Relaxed structures from a DFT study of N2O adsorbed on fluorinated wurtzite ZnO(10-10), with 11.9 F per nm²

They can include metastable forms and reference structures, such as a clean host or a free molecule. Learned potentials proposed many of the starting structures, and made any amorphous part.

A slab (F32N2O49Zn64), relaxed in r2SCAN+rVV10 with the first 72 atoms held:
147
Lattice="12.9027 0 0 0 10.3924 0 0 0 30" pbc="T T F"
F 0.228 5.084 5
F 6.679 5.086 5.002
F 0.231 10.291 5
F 6.679 10.28 5.001
F 3.348 4.795 5.56
F 9.8 4.792 5.567
F 3.35 9.99 5.565
F 9.803 9.985 5.575
Zn 5.143 0.086 6.165
Zn 11.598 0.092 6.163
Zn 5.142 5.278 6.165
Zn 11.596 5.282 6.166
Zn 1.609 5.006 6.352
Zn 8.059 5.004 6.354
Zn 1.609 10.204 6.354
Zn 8.057 10.197 6.355
O 4.894 1.881 6.752
O 11.345 1.885 6.753
O 4.891 7.072 6.755
O 11.343 7.074 6.755
F 1.657 1.815 6.924
F 8.106 1.809 6.923
F 1.655 7.01 6.924
F 8.105 7.008 6.924
Zn 6.365 2.623 7.646
Zn 12.816 2.628 7.646
O 0.067 4.546 7.565
O 6.515 4.541 7.564
Zn 6.362 7.818 7.645
Zn 12.815 7.821 7.645
O 0.065 9.74 7.562
O 6.511 9.736 7.564
Zn 3.394 2.386 7.68
Zn 9.843 2.387 7.68
Zn 3.392 7.582 7.68
Zn 9.842 7.583 7.68
F 2.96 4.326 7.984
F 9.396 4.321 7.989
F 2.952 9.521 7.987
F 9.393 9.515 7.994
Zn 0.012 5.168 9.414
Zn 6.463 5.165 9.413
Zn 0.011 10.362 9.412
Zn 6.462 10.361 9.413
O 0.015 1.943 9.505
O 6.466 1.941 9.506
O 0.015 7.141 9.506
O 6.466 7.138 9.506
O 3.229 1.921 9.574
O 9.68 1.92 9.573
O 3.228 7.118 9.574
O 9.68 7.115 9.574
Zn 3.212 5.186 9.766
Zn 9.664 5.185 9.766
Zn 3.213 10.382 9.767
Zn 9.664 10.382 9.767
Zn 1.595 2.583 10.441
Zn 4.875 2.57 10.447
Zn 8.046 2.583 10.441
Zn 11.327 2.569 10.447
Zn 1.595 7.781 10.441
Zn 4.876 7.765 10.447
Zn 8.047 7.78 10.441
Zn 11.326 7.766 10.447
O 1.552 4.545 10.519
O 4.884 4.542 10.481
O 8.002 4.544 10.52
O 11.336 4.541 10.481
O 1.551 9.742 10.519
O 4.884 9.737 10.481
O 8.002 9.741 10.52
O 11.336 9.738 10.481
O 1.548 1.96 12.311
O 4.891 1.952 12.344
O 8 1.968 12.309
O 11.342 1.952 12.343
Zn 4.921 5.181 12.338
Zn 11.351 5.184 12.342
O 1.546 7.153 12.314
O 4.896 7.155 12.345
O 8.004 7.16 12.311
O 11.347 7.157 12.349
Zn 4.897 10.369 12.348
Zn 11.358 10.369 12.348
Zn 8.011 0.005 12.37
Zn 1.571 5.188 12.377
Zn 8.026 5.197 12.377
Zn 1.568 10.387 12.377
Zn 9.668 2.61 13.043
Zn 3.213 2.602 13.053
Zn 3.213 7.784 13.059
Zn 9.668 7.803 13.052
O 3.253 4.541 13.181
O 9.69 4.546 13.22
O 3.232 9.723 13.207
O 9.678 9.742 13.198
O 6.468 4.553 13.34
O 12.901 4.551 13.324
O 0.009 9.734 13.334
O 6.458 9.753 13.338
Zn 0.014 2.58 13.425
Zn 6.464 2.582 13.421
Zn 0.021 7.764 13.444
Zn 6.469 7.783 13.424
F 2.955 1.72 14.823
F 9.399 1.771 14.83
F 2.955 6.935 14.844
F 9.432 6.953 14.839
Zn 3.434 5.003 15.073
Zn 9.87 5.005 15.114
Zn 3.385 10.165 15.105
Zn 9.818 10.217 15.086
Zn 12.806 0.021 15.188
Zn 6.35 0.052 15.191
Zn 6.377 5.241 15.194
Zn 12.834 5.228 15.186
O 0.045 1.939 15.271
O 6.515 1.968 15.274
O 0.059 7.149 15.309
O 6.521 7.16 15.272
F 1.687 4.304 15.656
F 8.131 4.438 15.886
F 1.652 9.612 15.879
F 8.102 9.63 15.885
O 11.295 9.714 16.045
O 4.889 4.511 16.074
O 11.35 4.512 16.088
O 4.876 9.692 16.065
Zn 1.615 2.412 16.445
Zn 8.061 2.442 16.474
Zn 1.577 7.612 16.549
Zn 8.055 7.633 16.477
Zn 11.588 2.696 16.634
Zn 11.548 7.927 16.633
Zn 5.138 2.714 16.659
Zn 5.135 7.903 16.66
F 3.348 2.219 17.254
F 9.803 2.225 17.259
F 9.784 7.408 17.275
F 3.34 7.452 17.279
F 6.68 2.549 17.825
F 0.243 2.608 17.806
F 6.671 7.73 17.828
F 0.162 7.952 17.841
O 1.256 5.425 18.024
N 0.333 5.359 18.771
N 12.364 5.287 19.471

A slab (F32N2O49Zn64), relaxed in r2SCAN+rVV10 with the first 72 atoms held:
147
Lattice="12.9027 0 0 0 10.3924 0 0 0 30" pbc="T T F"
F 0.228 5.084 5
F 6.679 5.086 5.002
F 0.231 10.291 5
F 6.679 10.28 5.001
F 3.348 4.795 5.56
F 9.8 4.792 5.567
F 3.35 9.99 5.565
F 9.803 9.985 5.575
Zn 5.143 0.086 6.165
Zn 11.598 0.092 6.163
Zn 5.142 5.278 6.165
Zn 11.596 5.282 6.166
Zn 1.609 5.006 6.352
Zn 8.059 5.004 6.354
Zn 1.609 10.204 6.354
Zn 8.057 10.197 6.355
O 4.894 1.881 6.752
O 11.345 1.885 6.753
O 4.891 7.072 6.755
O 11.343 7.074 6.755
F 1.657 1.815 6.924
F 8.106 1.809 6.923
F 1.655 7.01 6.924
F 8.105 7.008 6.924
Zn 6.365 2.623 7.646
Zn 12.816 2.628 7.646
O 0.067 4.546 7.565
O 6.515 4.541 7.564
Zn 6.362 7.818 7.645
Zn 12.815 7.821 7.645
O 0.065 9.74 7.562
O 6.511 9.736 7.564
Zn 3.394 2.386 7.68
Zn 9.843 2.387 7.68
Zn 3.392 7.582 7.68
Zn 9.842 7.583 7.68
F 2.96 4.326 7.984
F 9.396 4.321 7.989
F 2.952 9.521 7.987
F 9.393 9.515 7.994
Zn 0.012 5.168 9.414
Zn 6.463 5.165 9.413
Zn 0.011 10.362 9.412
Zn 6.462 10.361 9.413
O 0.015 1.943 9.505
O 6.466 1.941 9.506
O 0.015 7.141 9.506
O 6.466 7.138 9.506
O 3.229 1.921 9.574
O 9.68 1.92 9.573
O 3.228 7.118 9.574
O 9.68 7.115 9.574
Zn 3.212 5.186 9.766
Zn 9.664 5.185 9.766
Zn 3.213 10.382 9.767
Zn 9.664 10.382 9.767
Zn 1.595 2.583 10.441
Zn 4.875 2.57 10.447
Zn 8.046 2.583 10.441
Zn 11.327 2.569 10.447
Zn 1.595 7.781 10.441
Zn 4.876 7.765 10.447
Zn 8.047 7.78 10.441
Zn 11.326 7.766 10.447
O 1.552 4.545 10.519
O 4.884 4.542 10.481
O 8.002 4.544 10.52
O 11.336 4.541 10.481
O 1.551 9.742 10.519
O 4.884 9.737 10.481
O 8.002 9.741 10.52
O 11.336 9.738 10.481
O 1.546 1.957 12.314
O 4.896 1.96 12.345
O 8.004 1.964 12.312
O 11.347 1.961 12.349
Zn 4.897 5.173 12.348
Zn 11.357 5.173 12.348
O 4.891 7.149 12.344
O 11.342 7.149 12.343
O 1.547 7.156 12.311
O 8 7.164 12.309
Zn 4.921 10.378 12.338
Zn 11.351 10.38 12.343
Zn 8.026 0.001 12.377
Zn 1.568 5.191 12.377
Zn 8.011 5.202 12.37
Zn 1.57 10.384 12.377
Zn 9.668 7.807 13.042
Zn 3.213 2.588 13.059
Zn 9.668 2.608 13.052
Zn 3.213 7.798 13.053
O 3.232 4.527 13.207
O 9.678 4.547 13.198
O 3.253 9.738 13.18
O 9.69 9.743 13.22
O 0.008 4.538 13.333
O 6.457 4.557 13.338
O 6.468 9.75 13.34
O 12.901 9.748 13.325
Zn 0.021 2.568 13.445
Zn 6.469 2.587 13.424
Zn 0.014 7.777 13.424
Zn 6.464 7.779 13.422
F 2.954 1.739 14.844
F 9.432 1.757 14.839
F 2.955 6.917 14.824
F 9.398 6.969 14.83
Zn 3.385 4.969 15.105
Zn 9.817 5.023 15.085
Zn 3.434 10.2 15.072
Zn 9.87 10.202 15.114
Zn 6.377 0.045 15.194
Zn 12.834 0.032 15.187
Zn 6.349 5.249 15.191
Zn 12.806 5.219 15.187
O 0.058 1.954 15.31
O 6.521 1.965 15.272
O 0.044 7.137 15.27
O 6.514 7.165 15.274
F 1.688 9.5 15.655
F 1.652 4.418 15.878
F 8.101 4.435 15.885
F 8.131 9.635 15.886
O 11.294 4.521 16.044
O 4.875 4.496 16.065
O 4.889 9.709 16.074
O 11.349 9.708 16.089
Zn 1.614 7.608 16.444
Zn 1.575 2.419 16.549
Zn 8.053 2.438 16.477
Zn 8.06 7.64 16.475
Zn 11.546 2.735 16.632
Zn 11.587 7.891 16.634
Zn 5.134 2.707 16.66
Zn 5.138 7.912 16.659
F 9.783 2.213 17.275
F 3.338 2.256 17.279
F 3.347 7.418 17.254
F 9.802 7.421 17.259
F 6.669 2.533 17.828
F 0.161 2.767 17.84
F 6.679 7.747 17.825
F 0.242 7.802 17.806
O 1.224 0.231 18.01
N 0.299 0.169 18.754
N 12.327 0.101 19.451

A slab (F32N2O49Zn64), relaxed in r2SCAN+rVV10 with the first 72 atoms held:
147
Lattice="12.9027 0 0 0 10.3924 0 0 0 30" pbc="T T F"
F 0.228 5.084 5
F 6.679 5.086 5.002
F 0.231 10.291 5
F 6.679 10.28 5.001
F 3.348 4.795 5.56
F 9.8 4.792 5.567
F 3.35 9.99 5.565
F 9.803 9.985 5.575
Zn 5.143 0.086 6.165
Zn 11.598 0.092 6.163
Zn 5.142 5.278 6.165
Zn 11.596 5.282 6.166
Zn 1.609 5.006 6.352
Zn 8.059 5.004 6.354
Zn 1.609 10.204 6.354
Zn 8.057 10.197 6.355
O 4.894 1.881 6.752
O 11.345 1.885 6.753
O 4.891 7.072 6.755
O 11.343 7.074 6.755
F 1.657 1.815 6.924
F 8.106 1.809 6.923
F 1.655 7.01 6.924
F 8.105 7.008 6.924
Zn 6.365 2.623 7.646
Zn 12.816 2.628 7.646
O 0.067 4.546 7.565
O 6.515 4.541 7.564
Zn 6.362 7.818 7.645
Zn 12.815 7.821 7.645
O 0.065 9.74 7.562
O 6.511 9.736 7.564
Zn 3.394 2.386 7.68
Zn 9.843 2.387 7.68
Zn 3.392 7.582 7.68
Zn 9.842 7.583 7.68
F 2.96 4.326 7.984
F 9.396 4.321 7.989
F 2.952 9.521 7.987
F 9.393 9.515 7.994
Zn 0.012 5.168 9.414
Zn 6.463 5.165 9.413
Zn 0.011 10.362 9.412
Zn 6.462 10.361 9.413
O 0.015 1.943 9.505
O 6.466 1.941 9.506
O 0.015 7.141 9.506
O 6.466 7.138 9.506
O 3.229 1.921 9.574
O 9.68 1.92 9.573
O 3.228 7.118 9.574
O 9.68 7.115 9.574
Zn 3.212 5.186 9.766
Zn 9.664 5.185 9.766
Zn 3.213 10.382 9.767
Zn 9.664 10.382 9.767
Zn 1.595 2.583 10.441
Zn 4.875 2.57 10.447
Zn 8.046 2.583 10.441
Zn 11.327 2.569 10.447
Zn 1.595 7.781 10.441
Zn 4.876 7.765 10.447
Zn 8.047 7.78 10.441
Zn 11.326 7.766 10.447
O 1.552 4.545 10.519
O 4.884 4.542 10.481
O 8.002 4.544 10.52
O 11.336 4.541 10.481
O 1.551 9.742 10.519
O 4.884 9.737 10.481
O 8.002 9.741 10.52
O 11.336 9.738 10.481
O 1.546 1.956 12.316
O 4.895 1.961 12.347
O 8.004 1.966 12.312
Zn 4.896 5.173 12.349
Zn 11.36 5.173 12.347
O 4.892 7.149 12.344
O 11.342 7.149 12.342
O 1.548 7.154 12.311
O 8.001 7.166 12.309
Zn 4.92 10.379 12.339
Zn 11.35 10.382 12.342
Zn 8.025 0.003 12.377
O 11.348 1.963 12.35
Zn 1.571 5.189 12.379
Zn 8.011 5.204 12.367
Zn 1.57 10.383 12.378
Zn 9.669 7.809 13.041
Zn 3.212 2.582 13.068
Zn 9.669 2.61 13.051
Zn 3.214 7.799 13.052
O 3.234 4.522 13.209
O 9.678 4.549 13.194
O 3.253 9.738 13.182
O 9.689 9.745 13.22
O 0.01 4.534 13.331
O 6.459 4.558 13.335
O 12.899 9.747 13.322
O 6.467 9.755 13.342
Zn 0.023 2.566 13.45
Zn 6.469 2.588 13.424
Zn 0.014 7.776 13.423
Zn 6.464 7.785 13.419
F 9.433 1.76 14.839
F 2.957 6.912 14.821
F 9.402 6.976 14.831
F 2.949 1.734 14.856
Zn 3.389 4.961 15.108
Zn 9.818 5.03 15.079
Zn 3.426 10.195 15.079
Zn 9.868 10.202 15.114
Zn 12.831 0.034 15.182
Zn 6.37 0.051 15.197
Zn 12.808 5.209 15.186
Zn 6.361 5.26 15.182
O 0.06 1.954 15.318
O 6.522 1.97 15.274
O 0.042 7.128 15.266
O 6.524 7.175 15.272
F 1.677 9.481 15.64
F 1.655 4.415 15.874
F 8.106 4.436 15.881
F 8.129 9.645 15.891
O 11.29 4.526 16.042
O 4.889 4.522 16.069
O 4.886 9.704 16.074
O 11.349 9.706 16.086
Zn 1.621 7.588 16.427
Zn 8.063 2.439 16.472
Zn 8.065 7.648 16.476
Zn 1.579 2.412 16.574
Zn 11.547 2.74 16.63
Zn 11.593 7.89 16.629
Zn 5.153 2.734 16.664
Zn 5.141 7.906 16.656
F 9.79 2.208 17.276
F 3.357 2.319 17.284
F 3.349 7.415 17.252
F 9.807 7.428 17.26
F 6.687 2.546 17.83
F 0.154 2.818 17.842
F 6.682 7.748 17.825
F 0.258 7.818 17.796
N 1.299 0.336 18.015
N 0.495 0.109 18.774
O 12.568 10.265 19.56
